Relaxed surfaces of MgAu2O4 (I41/a)

Miller indices refer to the conventional cell with roughly a = 5.7 Å, c = 9.9 Å. A slab's termination, or an adsorbate's site, needn't be the most stable one. Unless it was free, the lattice is the bulk crystal's, which may come from another functional.

A (211) slab (20 Au, 10 Mg and 40 O atoms), relaxed in r2SCAN with the first 21 atoms held:
70
Lattice="6.5052 0 0 -0.9785 10.3088 0 0 0 26.1029" pbc="T T F"
O 0.219 5.453 11.117
O 2.527 6.759 11.106
Mg 5.148 6.885 11.177
O 4.21 8.782 11.434
O 1.13 2.596 11.527
Au 4.011 1.337 12.104
O 0.386 0.079 12.681
O 2.833 4.202 12.774
Mg 1.895 6.098 13.031
O 4.515 6.225 13.102
O 0.318 7.531 13.091
Au 4.769 4.249 13.34
Au 1.027 9.403 13.34
Au 4.279 9.403 13.34
O 2.714 0.967 13.589
O 5.022 2.273 13.578
Mg 1.137 2.4 13.649
O 0.199 4.296 13.906
O 2.646 8.419 13.999
Au 5.527 7.16 14.576
O 1.902 5.902 15.153
O 1.526 8.333 7.143
O 5.338 2.652 7.939
O 3.416 9.889 7.898
Au 6.263 0.152 7.99
Au 3.2 7.893 8.041
O 2.869 5.936 8.147
Au 0.803 2.967 8.309
O 0.204 4.884 8.285
Au -0.009 8.053 8.263
Mg 4.448 4.488 8.357
O 1.443 1.063 8.526
Mg 3.668 1.272 8.815
O 2.776 3.164 8.883
O 4.842 7.389 9.096
Au 1.452 5.813 9.59
O 0.356 8.68 10.337
O 4.409 4.631 10.353
O 2.988 0.413 10.642
O 5.33 1.687 10.627
Mg 0.82 0.507 10.692
Au 2.294 8.714 10.825
Au 2.762 3.63 10.874
Au 6.02 3.574 10.885
O 4.307 10.02 15.274
Mg 4.619 1.781 15.592
O 2.771 3.017 15.63
O 0.416 1.733 15.658
Au 0.301 4.933 15.822
Au 3.491 4.892 15.784
Au -0.28 10.053 15.867
O 4.231 6.76 16.029
O -0.044 8.085 16.085
Mg 2.956 8.452 16.238
O 5.139 3.872 16.355
O 1.668 10.125 16.376
Au 1.45 2.699 17.137
O 4.299 1.366 17.72
O 0.444 5.646 17.71
Mg 5.406 7.079 17.769
O 4.317 8.858 17.9
O 2.362 7.66 18.058
Au 2.649 0.335 18.301
Mg 4.731 3.615 18.318
Au 2.428 5.744 18.305
Au 5.913 0.414 18.419
O 2.593 3.707 18.448
O 0.02 2.351 18.553
O 4.357 5.607 18.719
O 0.09 9.894 19.108

A (101) slab (24 Au, 12 Mg and 48 O atoms), relaxed in r2SCAN with the first 42 atoms held:
84
Lattice="5.697 0 0 0 11.6968 0 0 0 29.2467" pbc="T T F"
O 0.346 0.956 11.39
O 3.194 6.805 11.39
Mg 1.424 3.346 11.514
Mg 4.273 9.194 11.514
O 0.368 5.746 11.617
O 3.217 11.595 11.617
Au 4.273 1.537 12.136
Au 1.424 7.385 12.136
O 5.329 3.176 12.654
O 2.48 9.024 12.654
Mg 4.273 5.576 12.758
Mg 1.424 11.425 12.758
O 2.503 2.117 12.881
O 5.351 7.966 12.881
O 2.48 4.695 13.501
O 5.329 10.544 13.501
O 5.351 5.059 14.521
O 2.503 10.907 14.521
Au 4.273 0.149 14.623
Au 0 3.074 14.623
Au 2.848 3.074 14.623
Au 1.424 5.998 14.623
Au 0 8.922 14.623
Au 2.848 8.922 14.623
O 0.346 1.089 14.725
O 3.194 6.937 14.725
O 3.217 1.452 15.745
O 0.368 7.3 15.745
O 3.194 4.03 16.366
O 0.346 9.879 16.366
Mg 1.424 0.571 16.489
Mg 4.273 6.419 16.489
O 0.368 2.972 16.593
O 3.217 8.82 16.593
Au 1.424 4.611 17.111
Au 4.273 10.459 17.111
O 5.329 0.401 17.629
O 2.48 6.25 17.629
Mg 4.273 2.802 17.733
Mg 1.424 8.65 17.733
O 5.351 5.191 17.857
O 2.503 11.039 17.857
O 2.102 3.599 6.912
Au 3.547 4.71 7.36
O 5.225 5.652 7.653
O 2.252 0.265 7.818
Mg 1.414 2.142 8.015
O 5.325 10.444 8.106
Mg 4.198 8.857 8.361
O 2.605 7.558 8.494
O 5.271 1.563 8.574
O 5.404 7.735 9.463
Au 4.281 2.929 9.645
Au 0.049 5.75 9.58
Au 2.945 5.897 9.595
Au 1.407 8.759 9.574
Au 2.773 0.067 9.67
O 2.489 2.034 9.727
O 0.38 3.797 9.732
Au 5.626 11.598 9.656
O 3.113 9.76 9.772
O 3.256 4.285 10.746
O 0.316 9.983 10.754
O 2.441 1.863 18.501
O 5.381 7.861 18.493
O 5.317 2.35 19.515
O 3.208 4.113 19.52
O 2.584 8.084 19.474
Au 1.416 3.219 19.602
Au 2.924 6.081 19.576
Au 0.071 6.246 19.59
Au 2.752 0.251 19.652
Au 5.648 0.397 19.667
Au 4.29 9.085 19.672
O 0.292 10.109 19.784
O 0.426 4.584 20.673
O 3.092 10.286 20.753
Mg 1.499 8.988 20.886
O 0.372 7.4 21.141
Mg 4.283 4.006 21.232
O 3.445 5.883 21.428
O 0.472 0.495 21.593
Au 2.15 1.438 21.886
O 3.595 2.549 22.334

A (110) slab (12 Au, 6 Mg and 24 O atoms), relaxed in r2SCAN with the first 18 atoms held:
42
Lattice="6.5052 0 0 -1.5161 6.3261 0 0 0 26.8938" pbc="T T F"
O 2.564 1.846 11.188
Mg 1.626 0 11.693
O 0.861 3.811 11.709
O 2.731 6.182 11.677
O 5.039 4.984 12.198
Au -0.758 3.163 12.7
Au 2.495 3.163 12.7
O -0.049 1.342 13.203
Mg 4.879 0 13.707
O 2.258 0.144 13.724
O 4.128 2.515 13.691
O 2.425 4.48 14.212
Au 1.247 1.582 14.714
Au 0.489 4.745 14.714
O 5.059 5.009 15.217
O 4.872 0.648 15.738
O 0.236 3.019 15.705
Mg 4.121 3.163 15.722
O 4.897 4.811 7.335
O 4.796 0.808 7.79
Mg 3.795 3.279 8.012
O 2.397 1.895 8.319
Au 4.894 6.302 8.543
Au 3.148 0.069 8.622
O 2.406 4.523 9.141
O 0.022 5.725 9.55
Mg 1.276 2.831 9.789
O 4.76 3.325 9.761
O -0.084 1.33 10.095
Au 4.519 1.583 10.68
Au 3.729 4.764 10.687
O 2.58 1.794 16.21
Au 0.022 0.011 16.726
Au 1.76 6.316 16.77
O 2.398 4.459 17.252
Mg 0.445 3.499 17.58
O 0.114 5.563 17.635
O 4.799 3.265 17.85
O 0.144 1.474 18.123
Au 4.786 1.539 18.907
Au 3.765 4.692 18.854
O 3.133 6.206 19.913

A (100) slab (16 Au, 8 Mg and 32 O atoms), relaxed in r2SCAN with the first 24 atoms held:
56
Lattice="5.697 0 0 0 10.2157 0 0 0 25.7139" pbc="T T F"
O 5.329 0.87 11.087
O 0.346 3.424 11.064
O 3.194 6.792 11.064
O 2.48 9.346 11.087
Au 4.273 2.554 11.433
Au 1.424 7.662 11.433
O 2.503 1.684 11.801
O 3.217 4.238 11.778
O 0.368 5.978 11.778
O 5.351 8.532 11.801
Au 0 0 12.857
Au 2.848 0 12.857
Mg 1.424 3.831 12.857
Mg 4.273 6.385 12.857
O 0.346 1.684 13.913
O 5.329 4.238 13.936
O 2.48 5.978 13.936
O 3.194 8.532 13.913
Au 4.273 2.554 14.281
Au 1.424 7.662 14.281
O 3.217 0.87 14.627
O 2.503 3.424 14.65
O 5.351 6.792 14.65
O 0.368 9.346 14.627
Mg 4.126 6.948 7.833
O 3.317 8.658 8.242
O 0.326 1.473 8.276
O 5.216 4.22 8.294
O 2.466 6.104 8.264
Au 4.407 2.432 8.555
Au 1.541 7.883 8.567
O 3.356 0.875 9.028
O 2.715 3.418 8.958
O 5.571 6.847 9.002
O 0.529 9.523 9.049
Mg 1.512 0.957 9.903
Mg 4.323 9.478 9.888
Au 0.064 5.085 9.999
Au 2.894 5.109 9.997
Mg 1.429 0.674 15.408
Au 2.79 5.11 15.686
Au 5.65 5.141 15.748
Mg 4.21 8.396 15.74
O 3.099 6.852 16.628
O 2.458 9.408 16.687
O 0.123 3.477 16.827
Au 1.396 7.733 17.164
O 2.871 4.228 17.443
O 5.385 8.746 17.372
O 0.41 6.047 17.466
Au 2.683 0.603 18.088
Au 4.314 3.072 18.095
Au 5.605 0.321 18.179
Mg 1.402 3.376 18.353
O 0.037 2.093 19.058
O 2.857 2.275 19.207

A (211) slab (40 Au, 20 Mg and 80 O atoms), relaxed in r2SCAN with the first 50 atoms held:
140
Lattice="10.3551 0 0 1.2294 12.9522 0 0 0 26.6802" pbc="T T F"
O 7.104 3.321 11.106
O 6.022 5.743 11.117
O 7.719 9.798 11.106
O 6.637 12.219 11.117
Mg 6.983 0.701 11.177
Mg 7.597 7.177 11.177
O 8.96 1.455 11.434
O 9.574 7.931 11.434
O 3.092 5.106 11.527
O 3.707 11.582 11.527
Au 1.567 2.357 12.104
Au 2.182 8.833 12.104
O 0.657 6.084 12.681
O 1.271 12.561 12.681
O 4.53 3.259 12.774
O 5.144 9.735 12.774
Mg 6.507 4.013 13.031
Mg 7.121 10.489 13.031
O 6.385 1.393 13.102
O 8.082 5.448 13.091
O 7 7.869 13.102
O 8.697 11.924 13.091
Au 4.394 1.327 13.34
Au 9.572 1.327 13.34
Au 9.879 4.565 13.34
Au 5.009 7.803 13.34
Au 10.186 7.803 13.34
Au 10.494 11.041 13.34
O 2.403 1.262 13.578
O 1.321 3.683 13.589
Mg 2.896 5.117 13.649
O 3.018 7.738 13.578
O 1.936 10.159 13.589
Mg 3.511 11.593 13.649
O 4.873 5.872 13.906
O 5.488 12.348 13.906
O 8.746 3.046 13.999
O 9.361 9.522 13.999
Au 7.221 0.297 14.576
Au 7.836 6.774 14.576
O 10.183 1.199 15.246
O 6.31 4.025 15.153
O 10.798 7.676 15.246
O 6.925 10.501 15.153
Mg 1.805 1.954 15.503
Mg 2.42 8.43 15.503
O 3.381 3.388 15.563
O 2.298 5.809 15.574
O 3.995 9.864 15.563
O 2.913 12.285 15.574
O 8.777 4.044 7.158
O 9.891 10.262 7.594
O 10.075 2.023 7.835
Au 0.178 0.146 7.914
O 3.527 7.556 7.938
O 2.917 0.913 7.993
Au 8.103 2.405 8.005
O 6.202 2.976 8.167
O 7.102 9.492 8.168
O 6.143 12.181 8.238
Au 8.548 5.504 8.344
O 5.288 5.68 8.307
Au 8.94 8.693 8.322
Au 4.165 11.856 8.327
Mg 4.91 1.347 8.363
Au 3.254 5.659 8.381
Mg 5.488 7.963 8.399
Au 9.333 11.969 8.366
O 1.342 5.769 8.591
O 2.22 11.44 8.574
O 10.737 7.891 8.815
Mg 1.651 2.325 8.931
Mg 2.232 8.84 8.868
O 4.167 9.894 8.895
O 7.349 0.781 8.965
O 3.206 3.654 8.966
O 7.841 7.211 9.101
Au 6.173 4.416 9.608
Au 6.94 10.926 9.592
O 4.745 1.677 10.32
O 9.185 5.324 10.265
Mg 0.615 6.446 10.403
O 5.452 8.129 10.389
O 9.854 11.796 10.407
O 1.788 0.985 10.632
O 0.712 3.338 10.56
O 2.447 7.54 10.626
O 1.367 9.95 10.656
Mg 1.732 12.061 10.7
Au 9.079 3.351 10.792
Au 3.608 0.144 10.884
Au 3.888 3.425 10.868
Au 4.23 6.614 10.913
Au 4.599 9.863 10.87
Au 9.705 9.863 10.868
Au 5.172 2.517 15.767
Au 5.515 5.706 15.812
Au 5.795 8.986 15.796
Au 6.033 12.22 15.81
Au 11.283 12.22 15.812
Au 10.679 5.78 15.888
O 7.615 8.145 16.048
Mg 8.9 10.022 15.981
O 9.265 12.133 16.024
O 6.955 1.59 16.054
O 8.691 5.793 16.12
O 3.951 1.002 16.291
Mg 8.788 2.685 16.277
O 11.133 10.287 16.273
O 10.573 3.806 16.415
O 4.658 7.454 16.36
Au 3.229 4.715 17.072
Au 3.692 11.157 17.088
O 1.562 1.92 17.579
O 6.197 5.476 17.715
Mg 7.752 6.805 17.75
O 2.053 8.349 17.716
Mg 7.171 0.291 17.812
O 6.465 12.189 17.786
O 9.02 1.24 17.865
O 8.061 3.361 18.089
O 8.412 10.642 18.106
Mg 3.915 1.167 18.281
Au 6.149 3.472 18.299
Au 0.855 3.627 18.336
Mg 4.493 7.783 18.318
Au 1.299 10.114 18.314
Au 0.462 0.438 18.358
O 4.114 3.45 18.373
O 4.489 9.901 18.442
Au 6.467 10.227 18.353
O 3.201 6.154 18.513
O 3.531 12.591 18.512
O 5.875 1.574 18.743
Au 1.299 6.725 18.676
O 6.486 8.217 18.687
O 9.683 7.108 18.845
Au 9.225 8.985 18.766
O 11.097 11.821 19.086
O 0.626 5.087 19.522

A (211) slab (40 Au, 20 Mg and 80 O atoms), relaxed in r2SCAN with the first 50 atoms held:
140
Lattice="10.3551 0 0 1.2294 12.9522 0 0 0 26.6802" pbc="T T F"
O 7.104 3.321 11.106
O 6.022 5.743 11.117
O 7.719 9.798 11.106
O 6.637 12.219 11.117
Mg 6.983 0.701 11.177
Mg 7.597 7.177 11.177
O 8.96 1.455 11.434
O 9.574 7.931 11.434
O 3.092 5.106 11.527
O 3.707 11.582 11.527
Au 1.567 2.357 12.104
Au 2.182 8.833 12.104
O 0.657 6.084 12.681
O 1.271 12.561 12.681
O 4.53 3.259 12.774
O 5.144 9.735 12.774
Mg 6.507 4.013 13.031
Mg 7.121 10.489 13.031
O 6.385 1.393 13.102
O 8.082 5.448 13.091
O 7 7.869 13.102
O 8.697 11.924 13.091
Au 4.394 1.327 13.34
Au 9.572 1.327 13.34
Au 9.879 4.565 13.34
Au 5.009 7.803 13.34
Au 10.186 7.803 13.34
Au 10.494 11.041 13.34
O 2.403 1.262 13.578
O 1.321 3.683 13.589
Mg 2.896 5.117 13.649
O 3.018 7.738 13.578
O 1.936 10.159 13.589
Mg 3.511 11.593 13.649
O 4.873 5.872 13.906
O 5.488 12.348 13.906
O 8.746 3.046 13.999
O 9.361 9.522 13.999
Au 7.221 0.297 14.576
Au 7.836 6.774 14.576
O 10.183 1.199 15.246
O 6.31 4.025 15.153
O 10.798 7.676 15.246
O 6.925 10.501 15.153
Mg 1.805 1.954 15.503
Mg 2.42 8.43 15.503
O 3.381 3.388 15.563
O 2.298 5.809 15.574
O 3.995 9.864 15.563
O 2.913 12.285 15.574
O 8.772 4.05 7.161
O 9.853 10.281 7.57
O 10.077 2.028 7.84
Au 0.175 0.149 7.915
O 3.515 7.53 7.94
O 2.885 0.907 7.989
Au 8.106 2.41 8.01
O 6.204 2.974 8.17
O 7.073 9.5 8.158
O 6.129 12.195 8.243
Au 8.551 5.517 8.343
O 5.311 5.683 8.305
Au 8.923 8.714 8.32
Au 4.153 11.852 8.326
Mg 4.867 1.379 8.36
Au 3.287 5.617 8.375
Mg 5.446 8.028 8.39
Au 9.33 11.979 8.37
O 1.388 5.665 8.631
O 2.209 11.438 8.57
O 10.707 7.92 8.804
Mg 1.635 2.346 8.933
Mg 2.211 8.81 8.86
O 4.158 9.886 8.892
O 7.366 0.791 8.982
O 3.243 3.612 8.955
O 7.858 7.222 9.111
Au 6.181 4.417 9.608
Au 6.932 10.929 9.59
O 4.75 1.673 10.324
O 9.187 5.322 10.262
Mg 10.966 6.458 10.36
O 5.448 8.129 10.386
O 9.853 11.799 10.409
O 1.788 0.986 10.631
O 0.712 3.337 10.564
O 2.444 7.541 10.622
O 1.366 9.952 10.658
Mg 1.731 12.058 10.704
Au 9.08 3.351 10.793
Au 3.608 0.143 10.885
Au 3.894 3.419 10.87
Au 4.228 6.613 10.909
Au 4.596 9.862 10.871
Au 9.704 9.863 10.867
Au 5.175 2.518 15.771
Au 5.508 5.711 15.81
Au 5.795 8.987 15.795
Au 6.036 12.221 15.809
Au 11.283 12.22 15.813
Au 10.678 5.78 15.888
O 7.615 8.145 16.049
Mg 8.901 10.024 15.976
O 9.266 12.131 16.022
O 6.958 1.59 16.058
O 8.691 5.793 16.116
O 3.955 1.002 16.295
Mg 8.792 2.673 16.32
O 11.134 10.284 16.271
O 10.571 3.808 16.418
O 4.653 7.458 16.356
Au 3.221 4.714 17.072
Au 3.7 11.153 17.09
O 1.544 1.908 17.57
O 6.16 5.518 17.726
Mg 7.768 6.784 17.747
O 2.037 8.34 17.698
Mg 7.192 0.321 17.82
O 6.474 12.196 17.788
O 9.05 1.211 17.876
O 8.015 3.466 18.049
O 8.423 10.644 18.111
Mg 3.956 1.103 18.29
Au 6.116 3.514 18.305
Au 0.852 3.613 18.337
Mg 4.535 7.752 18.32
Au 1.302 10.104 18.31
Au 0.48 0.417 18.36
O 4.092 3.448 18.375
O 4.503 9.888 18.437
Au 6.479 10.231 18.354
O 3.199 6.157 18.51
O 3.56 12.583 18.522
O 5.888 1.601 18.74
Au 1.297 6.721 18.67
O 6.517 8.223 18.691
O 9.681 7.102 18.841
Au 9.227 8.982 18.765
O 11.134 11.802 19.11
O 0.631 5.08 19.519
